Relaxed structures from a DFT study of atomic Cl adsorbed on GaAs(100)-(2×2), ending in As-S pairs

They can include metastable forms and reference structures, such as a clean host or a free molecule. Learned potentials proposed many of the starting structures, and made any amorphous part.

A slab (As36ClGa32H4S4, net moment 1 μB), relaxed in r2SCAN+rVV10 with the first 36 atoms held:
77
Lattice="11.2952 0 0 0 11.2952 0 0 0 30" pbc="T T F"
H 3.928 4 5
H 10.191 4.471 5
H 9.575 9.648 5
H 4.544 10.119 5
As 6.583 0.917 6.046
As 1.889 1.906 6.046
As 0.935 6.565 6.046
As 7.536 7.554 6.046
As 3.643 3.648 6.442
As 10.476 4.823 6.442
As 9.291 9.296 6.442
As 4.828 10.471 6.442
Ga 2.82 0.202 7.57
Ga 5.652 2.622 7.57
Ga 0.201 2.829 7.589
Ga 2.623 5.642 7.589
Ga 8.467 5.849 7.57
Ga 0.004 8.27 7.57
Ga 5.848 8.477 7.589
Ga 8.271 11.29 7.589
As 9.883 1.412 8.9
As 7.059 4.236 8.859
As 4.236 7.059 8.9
As 1.412 9.883 8.859
As 4.236 1.412 9.121
As 9.883 7.059 9.121
As 1.412 4.236 9.159
As 7.059 9.883 9.159
Ga 0 0 10.432
Ga 5.648 0 10.432
Ga 2.824 2.824 10.432
Ga 8.471 2.824 10.432
Ga 0 5.648 10.432
Ga 5.648 5.648 10.432
Ga 2.824 8.471 10.432
Ga 8.471 8.471 10.432
As 1.446 1.363 11.837
As 7.012 1.468 11.845
As 4.299 4.181 11.843
As 9.822 4.283 11.847
As 7.101 7.016 11.836
As 1.367 7.113 11.846
As 4.18 9.936 11.846
As 9.943 9.832 11.851
Ga 8.483 0.011 13.097
Ga 11.264 2.806 13.106
Ga 2.846 5.649 13.09
Ga 5.641 8.478 13.104
Ga 5.662 2.837 13.422
Ga 8.462 5.656 13.4
Ga 0.017 8.483 13.433
Ga 2.79 11.278 13.4
As 1.418 4.224 14.396
As 4.247 7.054 14.431
As 7.102 9.863 14.432
As 9.901 1.367 14.469
As 4.189 1.426 14.874
As 7.045 4.285 14.911
As 9.877 7.053 14.897
As 1.42 9.89 14.933
Ga 8.672 2.76 15.997
Ga 0.243 5.555 16.028
Ga 5.717 11.096 15.97
Ga 2.58 2.939 16.084
Ga 5.532 5.894 16.11
Ga 2.917 8.231 16.054
Ga 8.332 8.622 16.134
Ga 11.146 0.14 16.16
S 10.45 3.715 17.244
S 3.667 4.797 17.244
S 4.768 9.33 17.242
As 7.425 1.038 17.343
S 9.494 10.263 17.322
As 0.782 2.031 17.593
As 2.018 6.442 17.567
As 6.453 7.705 17.594
Cl 6.008 2.426 18.406

A slab (As36ClGa32H4S4, net moment 1 μB), relaxed in r2SCAN+rVV10 with the first 36 atoms held:
77
Lattice="11.2952 0 0 0 11.2952 0 0 0 30" pbc="T T F"
H 3.928 4 5
H 10.191 4.471 5
H 9.575 9.648 5
H 4.544 10.119 5
As 6.583 0.917 6.046
As 1.889 1.906 6.046
As 0.935 6.565 6.046
As 7.536 7.554 6.046
As 3.643 3.648 6.442
As 10.476 4.823 6.442
As 9.291 9.296 6.442
As 4.828 10.471 6.442
Ga 2.82 0.202 7.57
Ga 5.652 2.622 7.57
Ga 0.201 2.829 7.589
Ga 2.623 5.642 7.589
Ga 8.467 5.849 7.57
Ga 0.004 8.27 7.57
Ga 5.848 8.477 7.589
Ga 8.271 11.29 7.589
As 9.883 1.412 8.9
As 7.059 4.236 8.859
As 4.236 7.059 8.9
As 1.412 9.883 8.859
As 4.236 1.412 9.121
As 9.883 7.059 9.121
As 1.412 4.236 9.159
As 7.059 9.883 9.159
Ga 0 0 10.432
Ga 5.648 0 10.432
Ga 2.824 2.824 10.432
Ga 8.471 2.824 10.432
Ga 0 5.648 10.432
Ga 5.648 5.648 10.432
Ga 2.824 8.471 10.432
Ga 8.471 8.471 10.432
As 1.455 1.361 11.842
As 7.014 1.458 11.824
As 4.284 4.192 11.831
As 9.815 4.301 11.835
As 7.087 7.027 11.841
As 9.95 9.823 11.837
As 1.393 7.105 11.871
As 4.173 9.924 11.866
Ga 8.508 0.016 13.068
Ga 11.269 2.829 13.077
Ga 5.604 8.438 13.147
Ga 2.906 5.673 13.153
Ga 5.652 2.837 13.368
Ga 8.428 5.648 13.394
Ga 0.009 8.481 13.424
Ga 2.801 11.284 13.426
As 9.873 1.431 14.422
As 1.389 4.265 14.382
As 7.035 9.938 14.373
As 4.363 6.962 14.589
As 7.043 4.216 14.847
As 4.207 1.46 14.883
As 9.839 7.077 14.902
As 1.401 9.882 14.94
Ga 5.891 0.002 16.02
Ga 2.524 2.941 16.045
Ga 0.172 5.536 16.041
Ga 8.286 8.714 16.032
Ga 11.171 0.251 16.06
Ga 8.553 2.648 16.054
Ga 2.9 8.204 16.054
Ga 5.606 5.524 16.466
S 4.756 9.44 17.144
S 10.404 3.704 17.221
S 9.324 10.482 17.239
S 3.505 4.749 17.328
As 6.343 7.84 17.425
As 7.671 0.855 17.574
As 0.749 2.05 17.57
As 1.93 6.462 17.576
Cl 6.81 4.605 18.193
